Relaxed structures: amorphous Ta34Cu26Hf24Ti16

A learned potential made each cell by melting and quenching, and DFT then relaxed it at 0 K.

A cell of the glass, with its volume free (26 Cu, 24 Hf, 34 Ta and 16 Ti atoms), relaxed in r2SCAN:
100
Lattice="12.0224 0 0 0 12.0224 0 0 0 12.0224" pbc="T T T"
Cu 2.399 0.881 0.088
Ta 11.705 0.94 0.093
Cu 4.593 2.115 0.287
Hf 4.949 4.737 0.283
Cu 2.461 3.262 0.545
Ta 3.753 7.43 0.56
Ta 8.796 0.266 0.812
Ti 10.709 10.21 0.885
Ta 0.997 8.064 0.991
Ta 6.219 11.366 1.101
Ta 12.016 5.082 1.171
Ti 9.945 2.768 1.286
Ta 10.187 7.457 1.405
Ta 3.696 10.179 1.425
Ta 1.129 11.202 1.645
Ta 5.997 8.613 2.002
Ta 6.75 1.924 2.075
Hf 7.489 4.568 2.08
Hf 0.811 2.359 2.351
Hf 3.897 0.841 2.486
Cu 4.45 3.444 2.482
Hf 2.678 5.35 2.464
Cu 7.969 7.009 2.739
Ta 8.638 9.796 2.688
Hf 10.616 0.211 3.143
Ta 10.162 4.849 3.222
Hf 2.771 8.239 3.271
Ta 5.288 6.2 3.44
Hf 11.811 9.509 3.448
Ta 0.241 6.669 3.493
Ti 7.308 0.098 3.751
Ta 5.164 10.343 3.906
Ti 8.723 2.629 3.973
Ta 1.484 0.305 4.18
Cu 0.776 4.264 4.15
Cu 2.933 2.677 4.423
Ti 5.949 3.113 4.39
Ta 9.767 7.438 4.601
Ti 7.673 5.342 4.938
Ta 7.036 8.232 4.982
Ti 11.488 2.266 5.296
Cu 4.448 8.117 5.269
Hf 4.476 0.524 5.489
Hf 2.541 6.269 5.545
Hf 9.515 10.06 5.481
Cu 9.325 0.73 5.602
Cu 4.391 4.506 5.616
Hf 2.623 10.169 5.731
Ta 0.334 8.198 5.904
Cu 7.029 11.1 5.948
Ta 11.879 11.245 5.998
Cu 7.004 1.615 6.23
Hf 11.113 5.323 6.157
Ti 1.789 3.72 6.432
Ta 1.609 1.059 6.978
Cu 6.488 4.042 6.978
Ta 5.598 6.477 6.961
Ti 5.253 9.714 6.996
Hf 9.009 3.215 7.122
Ta 8.4 6.466 7.238
Cu 7.851 9.245 7.344
Hf 4.451 2.365 7.518
Cu 3.117 7.868 7.522
Cu 10.789 1.081 7.595
Cu 5.801 0.19 7.866
Hf 10.6 8.079 8.013
Hf 8.456 0.065 8.063
Ti 3.655 4.822 8.235
Ta 11.965 3.258 8.295
Hf 1.072 6.157 8.299
Ta 1.21 9.661 8.314
Cu 10.698 10.701 8.253
Ta 3.222 11.646 8.42
Cu 6.97 2.21 8.853
Ta 10.138 5.08 9.08
Ta 6.769 7.896 9.246
Cu 3.989 9.328 9.233
Cu 6.42 10.431 9.258
Ti 0.325 0.224 9.481
Hf 7.119 4.99 9.525
Cu 8.837 9.756 9.481
Hf 2.439 2.251 9.749
Ta 4.463 6.733 9.83
Ti 9.774 2.277 10.091
Cu 4.9 3.376 10.052
Cu 2.046 7.972 10.29
Ta 9.143 7.302 10.473
Ti 11.444 9.413 10.504
Cu 7.546 0.076 10.561
Hf 4.881 0.309 10.578
Cu 9.962 11.593 10.552
Ta 11.725 6.664 10.923
Hf 2.266 5.363 11.033
Hf 2.17 10.496 11.031
Ti 11.975 3.522 11.061
Ti 5.284 9.303 11.333
Hf 7.25 2.621 11.503
Ta 9.446 4.975 11.883
Ti 8.075 9.527 11.923
Ta 6.86 6.874 11.999

A cell of the glass, with its volume free (26 Cu, 24 Hf, 34 Ta and 16 Ti atoms), relaxed in r2SCAN:
100
Lattice="12.0288 0 0 0 12.0288 0 0 0 12.0288" pbc="T T T"
Ta 10.098 2.65 0.006
Hf 3.972 1.384 0.144
Ta 9.65 5.714 0.11
Cu 3.058 4.059 0.185
Cu 1.328 2.259 0.279
Ta 4.528 10.627 0.592
Hf 9.465 11.814 0.569
Ti 7.485 4.265 0.75
Ta 9.498 8.631 0.684
Ta 0.064 4.488 0.973
Ta 5.659 8.069 0.975
Hf 1.685 11.334 1.101
Hf 2.141 6.517 1.377
Cu 6.561 0.15 1.516
Cu 0.351 8.788 1.54
Hf 4.989 5.378 1.97
Cu 8.291 1.99 2.09
Cu 11.362 10.914 2.212
Ta 11.343 1.623 2.25
Ta 8.173 6.734 2.295
Cu 2.435 1.259 2.502
Ta 5.366 2.535 2.466
Ta 9.737 4.168 2.471
Ta 11.225 6.62 2.544
Ti 7.182 9.698 2.559
Hf 2.463 3.656 2.691
Hf 3.568 8.963 2.798
Ti 4.312 11.795 3.098
Cu 9.055 11.81 3.154
Ti 9.925 9.048 3.303
Cu 12.003 4.145 3.746
Ta 7.236 4.332 3.76
Cu 1.559 11.428 3.828
Hf 0.871 8.89 4.013
Hf 6.845 0.658 4.125
Ta 5.655 6.959 4.172
Hf 2.614 6.239 4.344
Cu 5.574 9.967 4.506
Ti 0.641 1.658 4.565
Ta 9.614 2.413 4.677
Ti 4.679 4.23 4.661
Cu 8.063 7.734 4.821
Ti 10.771 11.349 4.775
Ta 3.727 1.469 5.008
Hf 9.616 5.632 5.045
Cu 0.171 6.135 5.261
Cu 2.17 3.817 5.423
Cu 3.645 8.465 5.423
Cu 3.379 10.815 5.397
Ta 8.164 10.164 5.508
Ta 10.935 8.462 5.876
Ta 6.491 2.711 6.116
Ti 11.623 3.796 6.241
Ti 8.323 0.642 6.516
Ti 6.062 8.475 6.514
Hf 6.963 5.654 6.589
Hf 1.031 10.772 6.554
Ta 5.525 11.876 6.574
Ta 1.601 7.711 6.825
Ta 10.952 1.187 6.865
Hf 4.16 6.177 7.149
Ta 1.524 1.833 7.158
Ta 4.096 2.95 7.342
Hf 9.028 3.512 7.473
Ta 10.082 10.63 7.523
Ta 8.77 8.024 7.599
Cu 3.218 0.121 7.791
Ta 1.727 4.669 7.907
Hf 11.147 6.155 7.88
Ta 3.858 9.524 7.939
Hf 7.18 10.338 8.43
Cu 6.837 1.559 8.522
Ta 0.034 8.938 8.739
Ta 6.155 7.344 8.88
Cu 8.541 5.769 9.063
Ta 0.091 11.921 9.072
Hf 11.647 2.812 9.178
Hf 6.338 4.332 9.252
Hf 2.405 7.319 9.493
Hf 9.289 0.686 9.555
Cu 3.696 4.576 9.608
Ti 2.347 2.144 9.737
Ta 5.132 11.871 9.66
Cu 4.842 2.331 9.816
Cu 9.975 7.358 10.04
Ta 9.538 9.796 10.125
Cu 8.73 3.578 10.164
Cu 10.854 4.965 10.159
Hf 2.479 10.98 10.158
Ti 4.806 9.111 10.429
Ti 1.333 4.846 10.686
Ti 4.591 6.293 11.178
Ti 7.477 7.146 11.215
Ta 11.876 10.018 11.335
Cu 11.814 0.702 11.434
Hf 7.115 1.635 11.455
Ta 12.018 7.15 11.549
Hf 7.16 10.35 11.54
Cu 5.306 3.741 11.728
Ti 2.556 8.791 12

A cell of the glass, with its volume free (26 Cu, 24 Hf, 34 Ta and 16 Ti atoms), relaxed in r2SCAN:
100
Lattice="12.0284 0 0 0 12.0284 0 0 0 12.0284" pbc="T T T"
Hf 4.243 0.912 0.023
Hf 1.421 11.206 0.006
Cu 1.975 2.015 0.135
Hf 11.319 4.748 0.321
Ta 8.909 11.829 0.422
Cu 7.456 7.168 0.454
Ti 2.873 8.631 0.562
Cu 2.147 4.306 0.94
Cu 3.74 6.228 1.234
Cu 8.517 4.922 1.25
Hf 6.691 2.426 1.388
Cu 3.765 10.785 1.552
Ta 10.014 7.164 1.686
Ta 10.846 9.896 1.654
Cu 11.584 0.265 1.925
Hf 6.371 11.423 1.968
Cu 3.774 2.91 2.077
Cu 5.867 5.055 2.076
Hf 5.356 8.063 2.133
Hf 9.707 2.584 2.204
Ti 0.951 6.032 2.166
Ti 8.005 9.251 2.154
Hf 2.154 0.686 2.537
Ti 0.617 3.258 2.583
Cu 1.635 10.046 2.636
Cu 2.665 7.722 2.987
Cu 4.717 0.932 3.087
Ti 9.338 11.639 3.144
Ta 7.764 6.644 3.186
Ti 3.512 5.136 3.438
Ta 0.076 8.044 3.418
Cu 7.821 4.08 3.527
Hf 4.136 10.165 3.999
Ta 11.721 1.392 4.211
Ta 7.552 1.532 4.16
Ti 5.391 3.175 4.194
Hf 10.473 5.607 4.172
Hf 9.526 8.699 4.298
Cu 7.401 10.87 4.546
Hf 11.792 10.644 4.691
Cu 9.752 3.033 4.829
Hf 2.655 2.484 4.939
Ta 6.524 8.528 4.856
Cu 2.216 11.625 5.036
Ta 6.056 5.811 5.119
Ta 1.364 5.976 5.093
Ti 3.935 7.516 5.074
Cu 1.887 8.962 5.184
Cu 0.052 3.702 5.291
Ti 9.514 0.221 5.632
Hf 5.305 0.311 5.687
Hf 7.669 3.738 6.267
Ta 3.689 5.054 6.251
Hf 11.59 7.979 6.504
Cu 0.393 0.759 6.552
Cu 9.399 9.604 6.67
Hf 8.401 6.835 6.829
Cu 10.687 5.024 6.929
Ta 3.87 9.883 7.025
Cu 1.238 10.427 7.084
Ta 4.833 2.705 7.156
Hf 6.951 10.036 7.197
Ta 2.797 0.643 7.326
Ta 10.58 2.332 7.31
Ta 2.328 7.319 7.461
Hf 1.418 3.551 7.599
Ta 5.254 7.453 7.589
Hf 7.763 1.077 7.664
Ta 10.788 11.226 7.983
Ta 6.259 5.184 8.523
Hf 5.23 0.049 8.666
Ta 8.791 4.225 8.874
Hf 0.06 6.17 9.05
Ta 3.535 5.216 9.117
Ta 10.13 8.431 9.086
Ta 0.704 9.222 9.231
Ta 0.546 1.061 9.379
Cu 5.581 9.499 9.402
Ti 3.41 2.225 9.525
Ti 2.703 11.203 9.498
Ta 7.487 7.593 9.604
Ti 8.413 10.64 9.602
Ti 11.171 3.464 9.704
Ti 3.271 8.517 9.705
Ta 9.632 1.116 9.786
Ta 6.355 2.748 9.752
Ti 1.479 3.856 10.51
Ta 11.009 10.792 10.757
Ta 9.475 6.18 10.865
Ta 5.111 7.035 10.936
Ta 6.859 0.452 11.011
Cu 7.017 5.069 11.153
Ta 2.231 6.38 11.196
Cu 4.401 10.396 11.332
Ta 8.804 3.027 11.47
Hf 4.485 4.122 11.704
Cu 9.24 8.905 11.665
Ti 6.732 9.57 11.699
Hf 11.947 7.952 11.755
Ta 11.369 1.724 11.928

A cell of the glass, with its volume free (26 Cu, 24 Hf, 34 Ta and 16 Ti atoms), relaxed in r2SCAN:
100
Lattice="12.0277 0 0 0 12.0277 0 0 0 12.0277" pbc="T T T"
Ta 2.325 4.67 0.201
Ti 6.751 5.678 0.165
Hf 11.59 8.799 0.459
Hf 3.335 11.748 0.465
Ta 7.425 2.298 0.786
Ta 11.885 11.799 0.804
Ta 1.076 2.284 1.045
Ta 2.218 7.693 0.962
Ti 4.288 2.284 1.142
Hf 11.756 5.677 1.131
Ta 4.764 9.089 1.199
Cu 8.648 0.111 1.396
Ta 7.822 9.514 1.536
Cu 10.651 3.174 1.563
Ta 4.297 5.911 1.716
Ta 5.9 0.157 2.195
Ti 1.644 10.04 2.161
Cu 9.852 7.501 2.402
Ta 6.171 3.967 2.498
Hf 9.072 4.858 2.648
Ta 10.366 10.241 2.591
Cu 3.057 3.661 2.676
Hf 6.687 7.081 2.71
Cu 1.954 5.799 2.769
Ta 2.068 1.013 3.022
Ti 10.719 1.119 2.979
Cu 3.704 10.835 3.444
Hf 0.284 7.869 3.49
Ta 0.343 3.869 3.569
Ta 3.571 8.061 3.599
Cu 4.682 1.942 3.716
Ti 5.964 9.701 3.803
Hf 7.709 2.038 3.944
Ta 8.107 11.268 3.852
Ta 0.362 11.06 4.274
Ti 8.63 8.437 4.402
Hf 4.551 5.326 4.514
Cu 5.653 0.051 4.962
Ta 7.65 5.14 5.042
Ta 10.62 6.047 4.97
Cu 1.81 5.994 5.095
Hf 2.764 2.976 5.179
Ta 10.023 3.282 5.176
Ti 0.297 1.582 5.255
Ti 10.052 0.021 5.466
Ta 2.836 0.081 5.528
Ta 6.037 7.652 5.501
Ta 1.908 9.2 5.651
Ti 5.555 2.986 5.981
Hf 10.975 9.044 6.126
Ta 0.386 4.081 6.404
Cu 3.592 7.398 6.402
Ti 7.347 9.91 6.375
Ta 7.542 0.768 6.75
Hf 4.482 10.117 6.712
Hf 8.55 7.249 7.074
Cu 4.833 0.744 7.2
Ti 6.106 5.406 7.164
Ta 0.61 6.877 7.222
Hf 3.226 4.977 7.299
Hf 0.346 11.642 7.398
Ta 10.062 1.787 7.463
Ta 7.765 3.42 7.574
Hf 10.265 4.986 7.836
Hf 2.432 2.092 7.948
Hf 9.41 10.92 8.158
Hf 5.667 7.849 8.399
Ta 1.729 9.222 8.352
Cu 0.03 2.537 8.674
Cu 3.055 7.101 8.817
Ti 5.162 2.743 8.858
Cu 0.88 4.831 8.936
Hf 6.415 10.833 8.986
Hf 10.886 8.183 9.222
Cu 8.249 8.737 9.247
Ta 3.685 11.942 9.406
Cu 5.475 5.311 9.561
Ta 8.011 5.913 9.644
Cu 9.627 3.27 9.75
Cu 10.615 0.767 9.79
Hf 7.936 1.233 9.826
Cu 3.141 4.479 9.798
Cu 11.601 10.581 10.021
Ta 4.186 9.408 10.263
Hf 1.118 0.651 10.428
Cu 7.052 3.585 10.435
Cu 10.807 5.772 10.381
Ti 1.208 6.786 10.576
Cu 3.102 2.301 10.871
Cu 5.467 1.457 11.043
Ta 12 3.491 11.036
Ti 1.712 9.811 11.142
Ta 4.121 6.76 11.164
Ti 6.659 8.419 11.172
Hf 9.197 10.645 11.28
Cu 4.914 4.026 11.575
Ta 6.252 11.146 11.78
Cu 9.997 1.607 11.918
Ti 9.19 4.406 11.88
Hf 9.17 7.308 11.935

A cell of the glass, with its volume free (26 Cu, 24 Hf, 34 Ta and 16 Ti atoms), relaxed in r2SCAN:
100
Lattice="12.0187 0 0 0 12.0187 0 0 0 12.0187" pbc="T T T"
Cu 7.085 0.49 0.108
Cu 0.57 3.683 0.396
Ta 7.868 5.064 0.406
Ti 1.751 1.319 0.693
Hf 3.364 7.356 0.94
Ta 4.569 0.611 1.048
Cu 7.996 8.324 1.031
Hf 0.366 8.384 1.037
Ta 0.076 11.242 1.023
Hf 3.132 3.857 1.208
Hf 10.149 6.639 1.185
Cu 8.224 10.677 1.343
Ta 2.706 10.327 1.433
Ti 9.533 0.669 1.472
Hf 10.229 3.581 1.48
Ta 5.528 9.935 1.531
Ta 7.302 2.841 1.887
Cu 5.474 4.576 1.891
Hf 0.928 5.6 2.178
Hf 6.101 7.022 2.211
Cu 10.132 9.419 2.484
Ta 7.033 0.452 2.901
Hf 11.808 1.515 2.923
Ta 2.473 0.499 3.147
Cu 8.734 4.966 3.146
Cu 1.853 7.912 3.165
Cu 8.556 7.37 3.272
Ta 4.647 2.459 3.351
Ta 3.618 5.691 3.615
Hf 7.375 9.617 3.574
Ti 0.623 10.31 3.569
Ta 4.274 8.698 3.769
Cu 11.087 4.518 3.862
Ti 9.032 2.285 3.958
Hf 11.139 7.326 4.049
Ti 4.992 11.526 3.971
Ta 1.851 3.186 4.099
Ti 9.911 11.607 4.095
Hf 6.403 4.784 4.442
Cu 6.434 7.434 4.922
Cu 8.812 6.304 5.358
Cu 11.095 9.7 5.369
Ta 2.949 10.626 5.473
Cu 7.41 11.391 5.461
Ta 0.587 0.349 5.573
Ti 6.324 1.935 5.572
Ta 1.586 8.442 5.623
Ta 3.495 1.263 5.658
Ta 11.245 2.74 5.721
Hf 1.433 5.642 5.713
Ta 3.931 3.992 5.825
Cu 5.673 9.538 6.046
Cu 10.79 5.239 6.236
Hf 8.475 8.795 6.231
Hf 8.47 3.847 6.45
Hf 9.108 0.977 6.688
Hf 4.309 7.042 6.658
Cu 6.972 6.236 7.009
Ti 11.22 7.705 6.991
Ta 1.497 2.91 7.112
Cu 10.178 10.795 7.232
Ta 5.372 11.883 7.205
Cu 5.972 4.057 7.324
Cu 2.482 0.205 7.766
Hf 0.548 10.102 7.917
Cu 7.619 10.922 8.042
Ta 9.339 6.402 8.237
Ta 1.67 7.46 8.267
Hf 3.583 9.771 8.302
Ti 2.794 4.958 8.37
Ta 0.048 0.754 8.545
Hf 4.198 2.324 8.456
Ti 0.039 5.217 8.491
Ta 7.131 1.8 8.574
Hf 10.303 2.888 8.651
Hf 6.468 8.477 8.665
Ti 9.375 9.184 9.015
Ti 5.661 5.559 9.25
Ta 7.936 4.499 9.487
Hf 9.388 11.98 9.835
Ta 1.195 3.054 9.924
Ta 3.935 7.28 9.874
Ti 5.363 0.222 10.114
Ta 11.321 7.659 10.057
Cu 11.747 10.702 10.402
Ti 2.27 11.804 10.409
Cu 3.534 4.496 10.656
Ta 8.455 7.269 10.719
Ta 1.848 8.975 10.729
Ta 10.514 4.894 10.826
Cu 3.434 2.024 11.022
Ta 1.312 6.008 11.002
Ti 7.337 10.099 10.983
Ta 4.374 9.904 11.081
Hf 5.786 3.042 11.225
Hf 8.657 2.48 11.271
Ta 11.377 1.423 11.352
Cu 5.991 7.883 11.541
Cu 5.243 5.673 11.832
Ti 9.97 9.591 11.782

A cell of the glass, with its volume free (26 Cu, 24 Hf, 34 Ta and 16 Ti atoms), relaxed in r2SCAN:
100
Lattice="12.0285 0 0 0 12.0285 0 0 0 12.0285" pbc="T T T"
Ta 1.529 1.984 0.158
Cu 8.52 4.539 0.315
Hf 3.699 11.923 0.362
Cu 6.217 9.047 0.476
Hf 6.506 2.465 0.663
Cu 1.933 4.413 0.79
Hf 7.701 7.009 0.849
Ta 11.047 1.118 0.932
Ti 4.649 4.797 0.883
Hf 0.488 6.72 0.913
Cu 8.742 9.88 1.063
Ta 1.854 9.502 1.497
Cu 10.106 8.059 1.865
Cu 4.497 9.96 2.017
Hf 11.187 10.461 1.976
Ta 1.431 0.282 2.237
Cu 5.698 0.264 2.177
Ta 8.501 0.416 2.172
Ta 9.438 2.927 2.372
Hf 4.912 7.278 2.441
Hf 3.448 2.44 2.474
Hf 10.237 5.585 2.516
Ta 0.337 3.127 2.712
Ta 6.984 4.883 2.692
Ti 2.251 5.812 2.825
Hf 6.949 9.924 2.919
Ti 6.393 2.371 3.386
Cu 8.095 7.369 3.448
Ta 0.236 8.11 3.691
Cu 2.862 8.699 3.713
Ti 10.826 0.639 3.841
Cu 9.473 9.707 3.822
Hf 3.734 11.593 3.945
Ta 4.568 4.764 3.969
Cu 1.145 10.5 4.061
Cu 4.948 9.255 4.6
Ta 0.163 5.696 4.79
Ta 6.23 0.112 4.894
Hf 8.571 1.861 5.038
Ta 8.844 4.769 4.97
Hf 1.296 0.978 5.104
Ti 2.314 3.829 5.085
Ti 6.313 6.454 5.053
Cu 4.31 2.217 5.306
Ti 2.887 6.65 5.282
Cu 7.19 8.87 5.347
Ta 11.322 3.216 5.493
Hf 9.737 7.696 5.614
Ti 11.341 10.354 5.831
Ta 6.439 3.711 5.993
Hf 8.522 11.071 6.102
Ti 2.615 9.907 6.212
Ta 10.796 0.884 6.947
Hf 0.583 7.872 6.88
Ta 4.736 7.987 6.868
Ta 3.538 0.428 7.033
Ti 4.421 5.204 7.111
Ta 5.508 10.518 7.124
Ta 10.649 5.447 7.239
Ta 6.456 1.253 7.362
Ta 1.496 5.155 7.43
Hf 7.721 5.916 7.446
Ta 1.373 2.372 7.562
Ta 8.695 3.259 7.696
Ta 7.632 8.73 7.908
Ta 0.933 11.557 7.932
Ta 4.237 2.778 8.466
Ta 10.049 7.699 8.702
Hf 10.311 10.525 8.739
Cu 9.118 0.998 8.82
Cu 5.621 6.761 8.999
Hf 2.966 7.182 9.047
Ti 11.282 3.421 9.06
Cu 0.531 9.165 9.098
Ta 3.05 10.183 9.112
Ti 7.517 11.217 9.062
Ta 4.984 0.067 9.617
Ta 2.465 0.981 9.764
Ti 9.457 5.006 9.829
Cu 6.831 1.726 9.899
Hf 0.151 6.253 9.872
Ti 5.676 9.379 9.852
Ti 11.655 1.141 9.995
Hf 6.704 4.247 9.979
Cu 7.686 6.805 10.094
Hf 1.927 3.989 10.16
Cu 4.286 5.04 10.17
Ta 8.36 9.154 10.646
Cu 1.57 8.379 11.043
Hf 9.033 2.193 11.119
Cu 4.17 2.595 11.261
Cu 9.775 11.448 11.344
Hf 11.083 8.943 11.394
Ta 0.952 11.187 11.382
Cu 5.423 6.902 11.459
Ti 3.818 8.978 11.731
Cu 10.052 6.547 11.751
Cu 2.958 6.481 11.905
Hf 6.884 11.537 11.871
Ta 11.276 3.88 12.019
